Relaxed structures from a DFT study of an adlayer of CO on Al-terminated RuAl(100)

They can include metastable forms and reference structures, such as a clean host or a free molecule. Learned potentials proposed many of the starting structures, and made any amorphous part.

A slab (Al48C6O6Ru36), relaxed in rev-vdW-DF2 with the first 48 atoms held:
96
Lattice="10.7907 0 0 -4.1503 9.9606 0 0 0 25" pbc="T T F"
Al 0 0 6
Al 4.15 0.83 6
Al 8.3 1.66 6
Al 1.66 2.49 6
Al 5.81 3.32 6
Al -0.83 4.15 6
Al 3.32 4.98 6
Al 7.471 5.81 6
Al 0.83 6.64 6
Al 4.98 7.471 6
Al -1.66 8.3 6
Al 2.49 9.131 6
Ru 2.075 0.415 7.496
Ru 6.225 1.245 7.496
Ru -0.415 2.075 7.496
Ru 3.735 2.905 7.496
Ru 7.886 3.735 7.496
Ru 1.245 4.565 7.496
Ru 5.395 5.395 7.496
Ru -1.245 6.225 7.496
Ru 2.905 7.056 7.496
Ru 7.055 7.886 7.496
Ru 0.415 8.716 7.496
Ru 4.565 9.546 7.496
Al 0 0 8.993
Al 4.15 0.83 8.993
Al 8.3 1.66 8.993
Al 1.66 2.49 8.993
Al 5.81 3.32 8.993
Al -0.83 4.15 8.993
Al 3.32 4.98 8.993
Al 7.471 5.81 8.993
Al 0.83 6.64 8.993
Al 4.98 7.471 8.993
Al -1.66 8.3 8.993
Al 2.49 9.131 8.993
Ru 2.075 0.415 10.489
Ru 6.225 1.245 10.489
Ru -0.415 2.075 10.489
Ru 3.735 2.905 10.489
Ru 7.886 3.735 10.489
Ru 1.245 4.565 10.489
Ru 5.395 5.395 10.489
Ru -1.245 6.225 10.489
Ru 2.905 7.056 10.489
Ru 7.055 7.886 10.489
Ru 0.415 8.716 10.489
Ru 4.565 9.546 10.489
Al 10.779 0.007 11.975
Al 4.158 0.833 11.967
Al 8.309 1.661 11.983
Al 1.658 2.482 11.977
Al 5.817 3.315 11.98
Al -0.841 4.152 11.98
Al 3.313 4.987 11.967
Al 7.469 5.803 11.97
Al 0.835 6.631 11.966
Al 4.99 7.473 11.971
Al -1.661 8.303 11.971
Al 2.486 9.138 11.975
Ru 2.075 0.408 13.515
Ru 6.244 1.248 13.533
Ru -0.412 2.099 13.533
Ru 3.735 2.908 13.502
Ru 7.885 3.718 13.538
Ru 1.232 4.542 13.519
Ru 5.395 5.381 13.515
Ru -1.246 6.234 13.503
Ru 2.906 7.073 13.514
Ru 7.074 7.89 13.525
Ru 0.412 8.712 13.501
Ru 4.542 9.55 13.527
Al 10.78 0.014 14.773
Al 4.156 0.832 14.768
Al 3.308 4.981 14.77
Al 7.476 5.802 14.78
Al 0.829 6.632 14.773
Al 4.988 7.469 14.774
Al 8.316 1.657 14.889
Al 1.672 2.478 14.868
Al 5.803 3.314 14.872
Al -0.842 4.169 14.879
Al -1.647 8.302 14.87
Al 2.472 9.133 14.879
C 8.427 1.609 16.901
C 1.788 2.419 16.887
C 5.639 3.258 16.889
C -0.854 4.407 16.884
C -1.458 8.264 16.887
C 2.25 9.096 16.888
O 1.839 2.404 18.038
O 5.56 3.198 18.037
O -0.849 4.508 18.033
O -1.327 8.237 18.031
O 2.12 9.106 18.033
O 8.468 1.594 18.054

A slab (Al48C8O8Ru36), relaxed in rev-vdW-DF2 with the first 48 atoms held:
100
Lattice="10.7907 0 0 -4.1503 9.9606 0 0 0 25" pbc="T T F"
Al 0 0 6
Al 4.15 0.83 6
Al 8.3 1.66 6
Al 1.66 2.49 6
Al 5.81 3.32 6
Al -0.83 4.15 6
Al 3.32 4.98 6
Al 7.471 5.81 6
Al 0.83 6.64 6
Al 4.98 7.471 6
Al -1.66 8.3 6
Al 2.49 9.131 6
Ru 2.075 0.415 7.496
Ru 6.225 1.245 7.496
Ru -0.415 2.075 7.496
Ru 3.735 2.905 7.496
Ru 7.886 3.735 7.496
Ru 1.245 4.565 7.496
Ru 5.395 5.395 7.496
Ru -1.245 6.225 7.496
Ru 2.905 7.056 7.496
Ru 7.055 7.886 7.496
Ru 0.415 8.716 7.496
Ru 4.565 9.546 7.496
Al 0 0 8.993
Al 4.15 0.83 8.993
Al 8.3 1.66 8.993
Al 1.66 2.49 8.993
Al 5.81 3.32 8.993
Al -0.83 4.15 8.993
Al 3.32 4.98 8.993
Al 7.471 5.81 8.993
Al 0.83 6.64 8.993
Al 4.98 7.471 8.993
Al -1.66 8.3 8.993
Al 2.49 9.131 8.993
Ru 2.075 0.415 10.489
Ru 6.225 1.245 10.489
Ru -0.415 2.075 10.489
Ru 3.735 2.905 10.489
Ru 7.886 3.735 10.489
Ru 1.245 4.565 10.489
Ru 5.395 5.395 10.489
Ru -1.245 6.225 10.489
Ru 2.905 7.056 10.489
Ru 7.055 7.886 10.489
Ru 0.415 8.716 10.489
Ru 4.565 9.546 10.489
Al 0 0 11.965
Al 4.142 0.833 11.977
Al 8.289 1.668 11.969
Al 1.669 2.503 11.972
Al 5.816 3.316 11.979
Al -0.825 4.144 11.977
Al 3.32 4.98 11.987
Al 7.465 5.816 11.977
Al 0.824 6.644 11.979
Al 4.971 7.457 11.97
Al -1.648 8.293 11.969
Al 2.497 9.128 11.977
Ru 2.065 0.412 13.501
Ru 6.205 1.235 13.515
Ru -0.414 2.065 13.501
Ru 3.755 2.908 13.53
Ru 7.887 3.757 13.515
Ru 1.24 4.585 13.53
Ru 5.4 5.375 13.528
Ru -1.247 6.202 13.515
Ru 2.884 7.052 13.528
Ru 7.054 7.895 13.498
Ru 0.435 8.725 13.514
Ru 4.574 9.548 13.498
Al 8.288 1.667 14.763
Al 1.665 2.497 14.767
Al 4.975 7.463 14.764
Al -1.649 8.292 14.763
Al 0 0 14.859
Al 4.132 0.826 14.867
Al 5.83 3.307 14.878
Al -0.827 4.132 14.867
Al 3.32 4.98 14.871
Al 7.466 5.828 14.865
Al 0.81 6.654 14.878
Al 2.508 9.134 14.865
C 3.94 0.713 16.878
C 6.025 3.173 16.884
C -0.856 3.912 16.878
C 3.337 5.007 16.896
C 7.485 6.05 16.875
C 0.61 6.784 16.884
C 2.706 9.236 16.875
C 6.6 9.903 16.885
O 3.873 0.652 18.026
O 6.114 3.112 18.032
O -0.885 3.828 18.026
O 3.35 5.027 18.047
O 7.506 6.137 18.024
O 0.518 6.844 18.032
O 2.778 9.289 18.024
O 6.567 9.855 18.034

A slab (Al48C8O8Ru36), relaxed in rev-vdW-DF2 with the first 48 atoms held:
100
Lattice="10.7907 0 0 -4.1503 9.9606 0 0 0 25" pbc="T T F"
Al 0 0 6
Al 4.15 0.83 6
Al 8.3 1.66 6
Al 1.66 2.49 6
Al 5.81 3.32 6
Al -0.83 4.15 6
Al 3.32 4.98 6
Al 7.471 5.81 6
Al 0.83 6.64 6
Al 4.98 7.471 6
Al -1.66 8.3 6
Al 2.49 9.131 6
Ru 2.075 0.415 7.496
Ru 6.225 1.245 7.496
Ru -0.415 2.075 7.496
Ru 3.735 2.905 7.496
Ru 7.886 3.735 7.496
Ru 1.245 4.565 7.496
Ru 5.395 5.395 7.496
Ru -1.245 6.225 7.496
Ru 2.905 7.056 7.496
Ru 7.055 7.886 7.496
Ru 0.415 8.716 7.496
Ru 4.565 9.546 7.496
Al 0 0 8.993
Al 4.15 0.83 8.993
Al 8.3 1.66 8.993
Al 1.66 2.49 8.993
Al 5.81 3.32 8.993
Al -0.83 4.15 8.993
Al 3.32 4.98 8.993
Al 7.471 5.81 8.993
Al 0.83 6.64 8.993
Al 4.98 7.471 8.993
Al -1.66 8.3 8.993
Al 2.49 9.131 8.993
Ru 2.075 0.415 10.489
Ru 6.225 1.245 10.489
Ru -0.415 2.075 10.489
Ru 3.735 2.905 10.489
Ru 7.886 3.735 10.489
Ru 1.245 4.565 10.489
Ru 5.395 5.395 10.489
Ru -1.245 6.225 10.489
Ru 2.905 7.056 10.489
Ru 7.055 7.886 10.489
Ru 0.415 8.716 10.489
Ru 4.565 9.546 10.489
Al 10.78 0.007 11.972
Al 4.16 0.822 11.97
Al 8.311 1.653 11.981
Al 1.659 2.489 11.976
Al 5.811 3.319 11.975
Al -0.841 4.156 11.98
Al 3.31 4.987 11.969
Al 7.481 5.804 11.97
Al 0.84 6.634 11.979
Al 4.981 7.472 11.976
Al -1.661 8.301 11.976
Al 2.481 9.138 11.98
Ru 2.075 0.415 13.508
Ru 6.244 1.257 13.52
Ru -0.412 2.097 13.522
Ru 3.735 2.905 13.503
Ru 7.882 3.714 13.52
Ru 1.226 4.554 13.517
Ru 5.395 5.395 13.502
Ru -1.226 6.237 13.519
Ru 2.909 7.077 13.517
Ru 7.055 7.886 13.508
Ru 0.412 8.694 13.52
Ru 4.546 9.534 13.522
Al 10.781 0.007 14.768
Al 4.16 0.824 14.765
Al 3.311 4.987 14.763
Al 7.48 5.803 14.765
Al 8.317 1.649 14.876
Al 1.668 2.486 14.862
Al 5.803 3.325 14.861
Al -0.847 4.162 14.875
Al 0.848 6.628 14.874
Al 4.987 7.465 14.862
Al -1.666 8.305 14.863
Al 2.473 9.141 14.875
C 8.485 1.538 16.883
C 1.729 2.506 16.888
C 5.742 3.373 16.886
C -1.04 4.3 16.878
C 1.073 6.478 16.873
C 4.99 7.39 16.887
C -1.673 8.31 16.89
C 2.274 9.265 16.879
O 8.558 1.489 18.033
O 1.736 2.545 18.038
O 5.735 3.382 18.037
O -1.129 4.365 18.026
O 1.184 6.404 18.019
O 4.955 7.36 18.037
O -1.642 8.29 18.04
O 2.181 9.321 18.027

A slab (Al48C8O8Ru36), relaxed in rev-vdW-DF2 with the first 48 atoms held:
100
Lattice="10.7907 0 0 -4.1503 9.9606 0 0 0 25" pbc="T T F"
Al 0 0 6
Al 4.15 0.83 6
Al 8.3 1.66 6
Al 1.66 2.49 6
Al 5.81 3.32 6
Al -0.83 4.15 6
Al 3.32 4.98 6
Al 7.471 5.81 6
Al 0.83 6.64 6
Al 4.98 7.471 6
Al -1.66 8.3 6
Al 2.49 9.131 6
Ru 2.075 0.415 7.496
Ru 6.225 1.245 7.496
Ru -0.415 2.075 7.496
Ru 3.735 2.905 7.496
Ru 7.886 3.735 7.496
Ru 1.245 4.565 7.496
Ru 5.395 5.395 7.496
Ru -1.245 6.225 7.496
Ru 2.905 7.056 7.496
Ru 7.055 7.886 7.496
Ru 0.415 8.716 7.496
Ru 4.565 9.546 7.496
Al 0 0 8.993
Al 4.15 0.83 8.993
Al 8.3 1.66 8.993
Al 1.66 2.49 8.993
Al 5.81 3.32 8.993
Al -0.83 4.15 8.993
Al 3.32 4.98 8.993
Al 7.471 5.81 8.993
Al 0.83 6.64 8.993
Al 4.98 7.471 8.993
Al -1.66 8.3 8.993
Al 2.49 9.131 8.993
Ru 2.075 0.415 10.489
Ru 6.225 1.245 10.489
Ru -0.415 2.075 10.489
Ru 3.735 2.905 10.489
Ru 7.886 3.735 10.489
Ru 1.245 4.565 10.489
Ru 5.395 5.395 10.489
Ru -1.245 6.225 10.489
Ru 2.905 7.056 10.489
Ru 7.055 7.886 10.489
Ru 0.415 8.716 10.489
Ru 4.565 9.546 10.489
Al 0.005 0 11.969
Al 4.141 0.835 11.986
Al 8.295 1.672 11.971
Al 1.668 2.5 11.983
Al 5.802 3.311 11.983
Al -0.825 4.139 11.971
Al 3.329 4.976 11.986
Al 7.465 5.81 11.969
Al 0.825 6.638 11.973
Al 4.972 7.458 11.968
Al -1.651 8.313 11.968
Al 2.494 9.133 11.973
Ru 2.062 0.432 13.522
Ru 6.209 1.235 13.52
Ru -0.4 2.056 13.518
Ru 3.735 2.905 13.549
Ru 7.87 3.754 13.518
Ru 1.261 4.575 13.52
Ru 5.408 5.378 13.522
Ru -1.252 6.223 13.492
Ru 2.883 7.054 13.51
Ru 7.055 7.886 13.491
Ru 0.437 8.717 13.51
Ru 4.572 9.548 13.491
Al 8.294 1.664 14.764
Al -0.824 4.146 14.764
Al 4.972 7.464 14.761
Al -1.652 8.307 14.761
Al 4.139 0.819 14.873
Al 1.659 2.505 14.882
Al 5.812 3.306 14.882
Al 3.331 4.991 14.873
Al 7.473 5.828 14.868
Al 0.811 6.641 14.863
Al 2.509 9.13 14.863
Al 6.637 9.943 14.868
C 4.033 0.584 16.877
C 1.56 2.612 16.896
C 5.91 3.194 16.896
C 3.438 5.224 16.877
C 7.477 6.04 16.881
C 0.576 6.683 16.872
C 2.749 9.096 16.871
C 6.621 9.73 16.881
O 3.986 0.469 18.023
O 1.525 2.656 18.047
O 5.945 3.148 18.047
O 3.485 5.337 18.024
O 7.454 6.149 18.027
O 0.484 6.726 18.019
O 2.844 9.059 18.018
O 6.634 9.621 18.027

A slab (Al48C8O8Ru36), relaxed in rev-vdW-DF2 with the first 48 atoms held:
100
Lattice="10.7907 0 0 -4.1503 9.9606 0 0 0 25" pbc="T T F"
Al 0 0 6
Al 4.15 0.83 6
Al 8.3 1.66 6
Al 1.66 2.49 6
Al 5.81 3.32 6
Al -0.83 4.15 6
Al 3.32 4.98 6
Al 7.471 5.81 6
Al 0.83 6.64 6
Al 4.98 7.471 6
Al -1.66 8.3 6
Al 2.49 9.131 6
Ru 2.075 0.415 7.496
Ru 6.225 1.245 7.496
Ru -0.415 2.075 7.496
Ru 3.735 2.905 7.496
Ru 7.886 3.735 7.496
Ru 1.245 4.565 7.496
Ru 5.395 5.395 7.496
Ru -1.245 6.225 7.496
Ru 2.905 7.056 7.496
Ru 7.055 7.886 7.496
Ru 0.415 8.716 7.496
Ru 4.565 9.546 7.496
Al 0 0 8.993
Al 4.15 0.83 8.993
Al 8.3 1.66 8.993
Al 1.66 2.49 8.993
Al 5.81 3.32 8.993
Al -0.83 4.15 8.993
Al 3.32 4.98 8.993
Al 7.471 5.81 8.993
Al 0.83 6.64 8.993
Al 4.98 7.471 8.993
Al -1.66 8.3 8.993
Al 2.49 9.131 8.993
Ru 2.075 0.415 10.489
Ru 6.225 1.245 10.489
Ru -0.415 2.075 10.489
Ru 3.735 2.905 10.489
Ru 7.886 3.735 10.489
Ru 1.245 4.565 10.489
Ru 5.395 5.395 10.489
Ru -1.245 6.225 10.489
Ru 2.905 7.056 10.489
Ru 7.055 7.886 10.489
Ru 0.415 8.716 10.489
Ru 4.565 9.546 10.489
Al 10.78 0.007 11.964
Al 4.15 0.83 11.967
Al 8.312 1.653 11.964
Al 1.669 2.501 11.98
Al 5.801 3.326 11.974
Al -0.823 4.163 11.98
Al 3.306 4.99 11.991
Al 7.471 5.81 11.967
Al 0.845 6.631 11.991
Al 4.974 7.458 11.98
Al -1.651 8.294 11.974
Al 2.481 9.119 11.98
Ru 2.072 0.411 13.486
Ru 6.229 1.249 13.486
Ru -0.4 2.096 13.508
Ru 3.738 2.92 13.525
Ru 7.883 3.731 13.485
Ru 5.383 5.388 13.525
Ru -1.232 6.233 13.525
Ru 7.058 7.89 13.485
Ru 0.413 8.701 13.525
Ru 4.552 9.524 13.508
Ru 1.24 4.557 13.551
Ru 2.911 7.064 13.551
Al 10.784 0.004 14.765
Al 4.151 0.83 14.763
Al 8.308 1.655 14.765
Al 7.471 5.81 14.762
Al 1.672 2.476 14.872
Al 5.821 3.313 14.86
Al -0.847 4.156 14.872
Al 3.312 4.986 14.888
Al 0.839 6.635 14.888
Al 4.998 7.465 14.872
Al -1.67 8.307 14.86
Al 2.479 9.145 14.872
C 1.686 2.221 16.878
C 6.06 3.158 16.865
C -1.085 4.067 16.878
C 3.382 4.943 16.902
C 0.779 6.675 16.903
C 5.245 7.552 16.877
C -1.9 8.458 16.866
C 2.474 9.396 16.878
O 1.685 2.106 18.024
O 6.183 3.079 18.008
O -1.19 4.019 18.024
O 5.356 7.599 18.023
O -2.017 8.534 18.01
O 2.481 9.509 18.025
O 3.421 4.919 18.054
O 0.746 6.697 18.055

A slab (Al48C12O12Ru36), relaxed in rev-vdW-DF2 with the first 48 atoms held:
108
Lattice="10.7907 0 0 -4.1503 9.9606 0 0 0 25" pbc="T T F"
Al 0 0 6
Al 4.15 0.83 6
Al 8.3 1.66 6
Al 1.66 2.49 6
Al 5.81 3.32 6
Al -0.83 4.15 6
Al 3.32 4.98 6
Al 7.471 5.81 6
Al 0.83 6.64 6
Al 4.98 7.471 6
Al -1.66 8.3 6
Al 2.49 9.131 6
Ru 2.075 0.415 7.496
Ru 6.225 1.245 7.496
Ru -0.415 2.075 7.496
Ru 3.735 2.905 7.496
Ru 7.886 3.735 7.496
Ru 1.245 4.565 7.496
Ru 5.395 5.395 7.496
Ru -1.245 6.225 7.496
Ru 2.905 7.056 7.496
Ru 7.055 7.886 7.496
Ru 0.415 8.716 7.496
Ru 4.565 9.546 7.496
Al 0 0 8.993
Al 4.15 0.83 8.993
Al 8.3 1.66 8.993
Al 1.66 2.49 8.993
Al 5.81 3.32 8.993
Al -0.83 4.15 8.993
Al 3.32 4.98 8.993
Al 7.471 5.81 8.993
Al 0.83 6.64 8.993
Al 4.98 7.471 8.993
Al -1.66 8.3 8.993
Al 2.49 9.131 8.993
Ru 2.075 0.415 10.489
Ru 6.225 1.245 10.489
Ru -0.415 2.075 10.489
Ru 3.735 2.905 10.489
Ru 7.886 3.735 10.489
Ru 1.245 4.565 10.489
Ru 5.395 5.395 10.489
Ru -1.245 6.225 10.489
Ru 2.905 7.056 10.489
Ru 7.055 7.886 10.489
Ru 0.415 8.716 10.489
Ru 4.565 9.546 10.489
Al 0 0 11.981
Al 4.15 0.83 11.981
Al 8.3 1.66 11.981
Al 1.66 2.49 11.981
Al 5.81 3.32 11.981
Al -0.83 4.15 11.981
Al 3.32 4.981 11.981
Al 7.47 5.81 11.981
Al 0.83 6.641 11.981
Al 4.98 7.471 11.981
Al -1.66 8.301 11.981
Al 2.49 9.131 11.981
Ru 2.075 0.415 13.506
Ru 6.225 1.246 13.506
Ru -0.416 2.075 13.506
Ru 3.735 2.905 13.506
Ru 7.886 3.736 13.506
Ru 1.245 4.566 13.506
Ru 5.395 5.396 13.506
Ru -1.245 6.226 13.506
Ru 2.905 7.056 13.506
Ru 7.055 7.886 13.506
Ru 0.415 8.716 13.506
Ru 4.565 9.546 13.506
Al 0 0 14.857
Al 4.15 0.831 14.857
Al 8.3 1.661 14.857
Al 1.66 2.49 14.857
Al 5.81 3.321 14.857
Al -0.83 4.151 14.857
Al 3.32 4.98 14.857
Al 7.47 5.811 14.857
Al 0.83 6.641 14.856
Al 4.98 7.471 14.857
Al -1.66 8.301 14.857
Al 2.49 9.131 14.857
C 4.156 0.854 16.871
C 8.314 1.676 16.871
C 1.632 2.462 16.871
C 5.825 3.338 16.871
C -0.825 4.172 16.871
C 3.3 4.946 16.871
C 7.476 5.834 16.871
C 0.844 6.656 16.871
C 4.952 7.442 16.871
C -1.646 8.318 16.871
C 2.495 9.152 16.871
C 6.621 9.927 16.871
O 4.158 0.865 18.022
O 8.321 1.683 18.022
O 1.617 2.45 18.022
O 5.831 3.346 18.022
O -0.823 4.182 18.022
O 3.291 4.93 18.022
O 7.478 5.846 18.022
O 0.85 6.663 18.022
O 4.938 7.43 18.022
O -1.639 8.326 18.022
O 2.497 9.163 18.022
O 6.612 9.911 18.022

A slab (Al48C12O12Ru36), relaxed in rev-vdW-DF2 with the first 48 atoms held:
108
Lattice="10.7907 0 0 -4.1503 9.9606 0 0 0 25" pbc="T T F"
Al 0 0 6
Al 4.15 0.83 6
Al 8.3 1.66 6
Al 1.66 2.49 6
Al 5.81 3.32 6
Al -0.83 4.15 6
Al 3.32 4.98 6
Al 7.471 5.81 6
Al 0.83 6.64 6
Al 4.98 7.471 6
Al -1.66 8.3 6
Al 2.49 9.131 6
Ru 2.075 0.415 7.496
Ru 6.225 1.245 7.496
Ru -0.415 2.075 7.496
Ru 3.735 2.905 7.496
Ru 7.886 3.735 7.496
Ru 1.245 4.565 7.496
Ru 5.395 5.395 7.496
Ru -1.245 6.225 7.496
Ru 2.905 7.056 7.496
Ru 7.055 7.886 7.496
Ru 0.415 8.716 7.496
Ru 4.565 9.546 7.496
Al 0 0 8.993
Al 4.15 0.83 8.993
Al 8.3 1.66 8.993
Al 1.66 2.49 8.993
Al 5.81 3.32 8.993
Al -0.83 4.15 8.993
Al 3.32 4.98 8.993
Al 7.471 5.81 8.993
Al 0.83 6.64 8.993
Al 4.98 7.471 8.993
Al -1.66 8.3 8.993
Al 2.49 9.131 8.993
Ru 2.075 0.415 10.489
Ru 6.225 1.245 10.489
Ru -0.415 2.075 10.489
Ru 3.735 2.905 10.489
Ru 7.886 3.735 10.489
Ru 1.245 4.565 10.489
Ru 5.395 5.395 10.489
Ru -1.245 6.225 10.489
Ru 2.905 7.056 10.489
Ru 7.055 7.886 10.489
Ru 0.415 8.716 10.489
Ru 4.565 9.546 10.489
Al 0 0 11.981
Al 4.15 0.83 11.981
Al 8.3 1.66 11.981
Al 1.66 2.49 11.981
Al 5.81 3.32 11.981
Al -0.83 4.15 11.981
Al 3.32 4.98 11.981
Al 7.47 5.81 11.981
Al 0.83 6.64 11.981
Al 4.98 7.471 11.981
Al -1.66 8.301 11.981
Al 2.49 9.131 11.981
Ru 2.075 0.415 13.506
Ru 6.225 1.245 13.506
Ru -0.415 2.075 13.506
Ru 3.735 2.905 13.506
Ru 7.885 3.735 13.506
Ru 1.245 4.565 13.506
Ru 5.395 5.395 13.506
Ru -1.245 6.225 13.506
Ru 2.905 7.056 13.506
Ru 7.055 7.886 13.506
Ru 0.415 8.716 13.506
Ru 4.565 9.546 13.506
Al 0 0 14.856
Al 4.15 0.83 14.856
Al 8.3 1.66 14.856
Al 1.66 2.49 14.856
Al 5.81 3.32 14.856
Al -0.83 4.15 14.856
Al 3.32 4.98 14.856
Al 7.47 5.81 14.856
Al 0.83 6.64 14.856
Al 4.98 7.471 14.856
Al -1.66 8.3 14.856
Al 2.49 9.131 14.856
C 4.146 0.833 16.871
C 8.304 1.658 16.871
C 1.655 2.493 16.871
C 5.813 3.318 16.871
C -0.835 4.153 16.871
C 3.323 4.978 16.871
C 7.466 5.813 16.871
C 0.833 6.638 16.871
C 4.976 7.473 16.871
C -1.657 8.298 16.871
C 2.485 9.134 16.871
C -4.147 9.959 16.871
O 4.144 0.834 18.022
O 8.304 1.658 18.022
O 1.653 2.494 18.022
O 5.814 3.317 18.022
O -0.837 4.155 18.022
O 3.324 4.978 18.022
O 7.464 5.815 18.022
O 0.834 6.638 18.022
O 4.973 7.475 18.022
O -1.657 8.298 18.022
O 2.484 9.135 18.022
O -4.147 9.958 18.022

A slab (Al48C12O12Ru36), relaxed in rev-vdW-DF2 with the first 48 atoms held:
108
Lattice="10.7907 0 0 -4.1503 9.9606 0 0 0 25" pbc="T T F"
Al 0 0 6
Al 4.15 0.83 6
Al 8.3 1.66 6
Al 1.66 2.49 6
Al 5.81 3.32 6
Al -0.83 4.15 6
Al 3.32 4.98 6
Al 7.471 5.81 6
Al 0.83 6.64 6
Al 4.98 7.471 6
Al -1.66 8.3 6
Al 2.49 9.131 6
Ru 2.075 0.415 7.496
Ru 6.225 1.245 7.496
Ru -0.415 2.075 7.496
Ru 3.735 2.905 7.496
Ru 7.886 3.735 7.496
Ru 1.245 4.565 7.496
Ru 5.395 5.395 7.496
Ru -1.245 6.225 7.496
Ru 2.905 7.056 7.496
Ru 7.055 7.886 7.496
Ru 0.415 8.716 7.496
Ru 4.565 9.546 7.496
Al 0 0 8.993
Al 4.15 0.83 8.993
Al 8.3 1.66 8.993
Al 1.66 2.49 8.993
Al 5.81 3.32 8.993
Al -0.83 4.15 8.993
Al 3.32 4.98 8.993
Al 7.471 5.81 8.993
Al 0.83 6.64 8.993
Al 4.98 7.471 8.993
Al -1.66 8.3 8.993
Al 2.49 9.131 8.993
Ru 2.075 0.415 10.489
Ru 6.225 1.245 10.489
Ru -0.415 2.075 10.489
Ru 3.735 2.905 10.489
Ru 7.886 3.735 10.489
Ru 1.245 4.565 10.489
Ru 5.395 5.395 10.489
Ru -1.245 6.225 10.489
Ru 2.905 7.056 10.489
Ru 7.055 7.886 10.489
Ru 0.415 8.716 10.489
Ru 4.565 9.546 10.489
Al 4.189 0.822 11.958
Al 8.305 1.633 11.986
Al 1.669 2.503 11.953
Al 5.829 3.301 11.965
Al -0.853 4.182 11.958
Al 3.321 4.981 11.965
Al 7.47 5.814 11.975
Al 0.806 6.65 11.965
Al 4.98 7.47 11.993
Al -1.687 8.294 11.985
Al 2.493 9.131 11.975
Al 6.636 9.954 12.002
Ru 2.124 0.439 13.454
Ru 6.269 1.214 13.523
Ru -0.41 2.13 13.455
Ru 3.767 2.889 13.469
Ru 7.888 3.727 13.501
Ru 1.219 4.589 13.467
Ru 5.407 5.367 13.491
Ru -1.29 6.254 13.521
Ru 2.877 7.054 13.493
Ru 0.406 8.714 13.5
Ru 6.957 7.914 13.712
Ru 4.628 9.469 13.707
Al 4.174 0.835 14.845
Al 1.733 2.6 14.812
Al 5.819 3.298 14.849
Al -0.834 4.174 14.845
Al 3.274 4.91 14.813
Al 0.807 6.64 14.848
Al 8.33 1.69 14.852
Al 7.471 5.746 14.882
Al -1.645 8.338 14.852
Al 2.43 9.105 14.881
Al 0.312 0.466 14.986
Al 4.75 7.119 15.008
C 5.842 8.777 15.179
O 6.245 9.387 16.306
C 1.458 2.127 16.747
C 3.074 4.685 16.81
C 4.185 0.89 16.856
C 8.515 1.613 16.876
C 5.853 3.367 16.863
C -0.715 4.169 16.853
C 7.544 5.816 16.892
C 0.788 6.74 16.86
C -1.834 8.512 16.871
C 2.538 9.141 16.891
C 4.752 7.026 17.023
O 1.333 1.913 17.879
O 4.202 0.915 18.008
O 8.582 1.596 18.021
O 5.875 3.376 18.015
O -0.659 4.177 18.004
O 2.964 4.562 17.953
O 7.604 5.845 18.042
O 0.748 6.786 18.01
O -1.903 8.585 18.013
O 2.577 9.18 18.041
O 4.773 7.016 18.169

A slab (Al48C12O12Ru36), relaxed in rev-vdW-DF2 with the first 48 atoms held:
108
Lattice="10.7907 0 0 -4.1503 9.9606 0 0 0 25" pbc="T T F"
Al 0 0 6
Al 4.15 0.83 6
Al 8.3 1.66 6
Al 1.66 2.49 6
Al 5.81 3.32 6
Al -0.83 4.15 6
Al 3.32 4.98 6
Al 7.471 5.81 6
Al 0.83 6.64 6
Al 4.98 7.471 6
Al -1.66 8.3 6
Al 2.49 9.131 6
Ru 2.075 0.415 7.496
Ru 6.225 1.245 7.496
Ru -0.415 2.075 7.496
Ru 3.735 2.905 7.496
Ru 7.886 3.735 7.496
Ru 1.245 4.565 7.496
Ru 5.395 5.395 7.496
Ru -1.245 6.225 7.496
Ru 2.905 7.056 7.496
Ru 7.055 7.886 7.496
Ru 0.415 8.716 7.496
Ru 4.565 9.546 7.496
Al 0 0 8.993
Al 4.15 0.83 8.993
Al 8.3 1.66 8.993
Al 1.66 2.49 8.993
Al 5.81 3.32 8.993
Al -0.83 4.15 8.993
Al 3.32 4.98 8.993
Al 7.471 5.81 8.993
Al 0.83 6.64 8.993
Al 4.98 7.471 8.993
Al -1.66 8.3 8.993
Al 2.49 9.131 8.993
Ru 2.075 0.415 10.489
Ru 6.225 1.245 10.489
Ru -0.415 2.075 10.489
Ru 3.735 2.905 10.489
Ru 7.886 3.735 10.489
Ru 1.245 4.565 10.489
Ru 5.395 5.395 10.489
Ru -1.245 6.225 10.489
Ru 2.905 7.056 10.489
Ru 7.055 7.886 10.489
Ru 0.415 8.716 10.489
Ru 4.565 9.546 10.489
Al 0.011 0.022 11.962
Al 4.162 0.813 11.996
Al 8.294 1.66 11.981
Al 1.662 2.475 11.964
Al 5.819 3.314 11.976
Al -0.829 4.146 11.971
Al 3.318 5.006 11.97
Al 7.481 5.792 11.963
Al 0.829 6.658 11.996
Al 4.928 7.464 11.955
Al -1.638 8.306 11.979
Al 2.478 9.131 12.001
Ru 6.983 7.873 13.4
Ru 2.098 0.419 13.517
Ru 6.219 1.229 13.543
Ru -0.403 2.067 13.498
Ru 3.738 2.938 13.462
Ru 7.894 3.736 13.492
Ru 1.255 4.536 13.473
Ru 5.395 5.41 13.492
Ru -1.231 6.224 13.507
Ru 2.872 7.074 13.546
Ru 4.589 9.547 13.491
Ru 0.389 8.717 13.991
Al 0.003 0.002 14.842
Al 8.318 1.672 14.849
Al 5.827 3.35 14.839
Al -0.832 4.131 14.844
Al 3.341 4.973 14.847
Al 7.462 5.806 14.834
Al -1.938 8.238 14.764
Al 4.13 1.063 14.922
Al 1.656 2.497 14.852
Al 0.88 6.427 14.923
Al 4.973 7.46 14.852
Al 2.663 9.171 14.935
C 0.054 8.669 15.801
C 8.511 1.497 16.848
C 6.21 3.537 16.809
C -1.04 4.14 16.841
C 3.513 4.771 16.841
C 7.687 6.294 16.778
C -3.829 9.682 16.814
C 4.192 1.332 16.939
C 1.487 2.55 16.856
C 0.986 6.255 16.948
C 4.98 7.423 16.865
O -0.328 8.608 16.937
C 2.579 9.144 16.957
O 6.407 3.624 17.942
O 7.845 6.507 17.901
O -3.636 9.574 17.945
O 8.626 1.431 17.992
O 1.401 2.559 18.005
O -1.154 4.152 17.988
O 3.601 4.682 17.987
O 4.973 7.386 18.017
O 4.225 1.539 18.068
O 1.059 6.113 18.084
O 2.561 9.133 18.106
